Relaxed structures from a DFT study of TaI adsorbed on Si-terminated TaSi2(10-12)

They can include metastable forms and reference structures, such as a clean host or a free molecule. Learned potentials proposed many of the starting structures, and made any amorphous part.

A slab (ISi60Ta28), relaxed in rev-vdW-DF2 with the first 45 atoms held:
89
Lattice="14.3049 0 0 -4.6427 10.6756 0 0 0 25" pbc="T T F"
Si 10.787 1.638 6
Si 6.519 2.264 6.038
Si -0.298 5.197 6
Si 9.74 5.822 6.038
Si 2.923 8.755 6
Si -1.344 9.381 6.038
Si 13.721 0.529 6.488
Si 2.636 4.087 6.488
Si 5.857 7.646 6.488
Ta 8.317 0.564 6.88
Si 4.068 1.101 6.86
Ta 11.538 4.123 6.88
Si 7.289 4.66 6.86
Ta 0.454 7.681 6.88
Si 10.509 8.218 6.86
Ta 0.257 3.004 7.31
Ta 3.478 6.563 7.31
Ta 6.698 10.121 7.31
Ta 1.67 0.107 7.74
Ta 4.891 3.665 7.74
Ta 8.112 7.224 7.74
Si 9.069 3.049 7.759
Si -2.015 6.607 7.759
Si 1.205 10.166 7.759
Si 12.182 1.921 8.132
Si 1.098 5.48 8.132
Si 4.319 9.038 8.132
Si 6.761 2.045 8.581
Si 2.493 2.671 8.62
Si 9.981 5.604 8.581
Si 5.714 6.229 8.62
Si -1.103 9.162 8.581
Si 8.935 9.788 8.62
Si 9.695 0.936 9.069
Si -1.389 4.494 9.069
Si 1.831 8.053 9.069
Si 0.042 1.508 9.442
Si 3.263 5.067 9.442
Si 6.483 8.625 9.442
Ta 4.291 0.971 9.461
Ta 7.512 4.53 9.461
Ta 10.733 8.088 9.461
Ta 10.536 3.411 9.891
Ta -0.548 6.97 9.891
Ta 2.672 10.528 9.891
Ta 11.953 0.485 10.293
Si 5.039 3.439 10.312
Ta 0.859 4.077 10.317
Si 8.27 6.996 10.311
Ta 4.085 7.646 10.319
Si -2.815 10.554 10.311
Si 8.161 2.312 10.699
Si 11.397 5.885 10.722
Si 0.32 9.438 10.706
Si 12.787 3.085 11.179
Si 1.694 6.652 11.182
Si 9.158 9.563 11.236
Si 4.902 10.173 11.171
Si 2.704 2.459 11.26
Si 5.92 6.018 11.262
Si 5.654 1.356 11.712
Si 8.882 4.914 11.711
Si -2.219 8.467 11.722
Ta 0.287 1.405 12.023
Si 10.347 1.885 11.952
Ta 3.509 4.971 12.028
Ta 6.746 8.527 12.017
Si -0.699 5.482 12.215
Si 2.543 9.05 12.252
Ta 3.329 0.227 12.385
Ta 6.541 3.789 12.402
Ta 9.756 7.345 12.394
Ta 0.039 8.028 12.849
Ta 7.943 0.944 12.885
Ta 11.116 4.411 12.854
Si 12.184 0.322 12.95
Si 1.131 3.854 12.952
Si 4.357 7.442 12.956
Si 4.153 2.674 13.244
Si 7.382 6.235 13.235
Si -3.735 9.794 13.231
Si 12.855 2.646 13.613
Si 1.699 6.232 13.593
Si -2.234 6.852 13.628
Si 5.135 9.941 13.6
Si 0.998 10.434 13.622
Si 8.72 3.34 13.716
Ta 10.538 1.733 14.489
I 10.935 1.336 17.087

A slab (ISi60Ta28), relaxed in rev-vdW-DF2 with the first 45 atoms held:
89
Lattice="14.3049 0 0 -4.6427 10.6756 0 0 0 25" pbc="T T F"
Si 10.787 1.638 6
Si 6.519 2.264 6.038
Si -0.298 5.197 6
Si 9.74 5.822 6.038
Si 2.923 8.755 6
Si -1.344 9.381 6.038
Si 13.721 0.529 6.488
Si 2.636 4.087 6.488
Si 5.857 7.646 6.488
Ta 8.317 0.564 6.88
Si 4.068 1.101 6.86
Ta 11.538 4.123 6.88
Si 7.289 4.66 6.86
Ta 0.454 7.681 6.88
Si 10.509 8.218 6.86
Ta 0.257 3.004 7.31
Ta 3.478 6.563 7.31
Ta 6.698 10.121 7.31
Ta 1.67 0.107 7.74
Ta 4.891 3.665 7.74
Ta 8.112 7.224 7.74
Si 9.069 3.049 7.759
Si -2.015 6.607 7.759
Si 1.205 10.166 7.759
Si 12.182 1.921 8.132
Si 1.098 5.48 8.132
Si 4.319 9.038 8.132
Si 6.761 2.045 8.581
Si 2.493 2.671 8.62
Si 9.981 5.604 8.581
Si 5.714 6.229 8.62
Si -1.103 9.162 8.581
Si 8.935 9.788 8.62
Si 9.695 0.936 9.069
Si -1.389 4.494 9.069
Si 1.831 8.053 9.069
Si 0.042 1.508 9.442
Si 3.263 5.067 9.442
Si 6.483 8.625 9.442
Ta 4.291 0.971 9.461
Ta 7.512 4.53 9.461
Ta 10.733 8.088 9.461
Ta 10.536 3.411 9.891
Ta -0.548 6.97 9.891
Ta 2.672 10.528 9.891
Ta 11.937 0.508 10.303
Si 5.045 3.446 10.323
Si 8.273 6.992 10.307
Si -2.825 10.555 10.316
Ta 0.876 4.097 10.402
Ta 4.081 7.624 10.395
Si 8.171 2.32 10.71
Si 11.359 5.883 10.693
Si 0.265 9.446 10.7
Si 6.002 5.984 11.133
Si 2.757 2.425 11.151
Si 12.79 3.096 11.205
Si 1.679 6.629 11.217
Si 9.162 9.578 11.236
Si 4.924 10.204 11.179
Si 5.65 1.349 11.714
Si 8.874 4.889 11.69
Si -2.253 8.488 11.718
Ta 0.278 1.386 12.026
Ta 3.515 4.967 12.03
Ta 6.779 8.531 12.011
Si 2.437 9.25 12.01
Si -0.833 5.489 12.113
Si 10.397 1.91 12.22
Ta 3.316 0.225 12.399
Ta 6.521 3.796 12.409
Ta 9.735 7.343 12.392
Ta -0.013 7.998 12.832
Si 12.219 0.231 12.947
Ta 7.899 0.915 12.866
Ta 11.106 4.462 12.851
Si 4.982 6.955 13.129
Si 1.623 3.256 13.228
Si 4.117 2.665 13.295
Si 7.4 6.208 13.289
Si -3.76 9.762 13.266
Si 4.742 9.504 13.487
Si 12.706 2.58 13.582
Si 8.844 3.308 13.625
Si 1.148 5.495 13.555
Si -2.274 6.862 13.628
Ta 2.596 7.527 13.735
Si 0.968 10.413 13.713
I 2.801 7.706 16.41
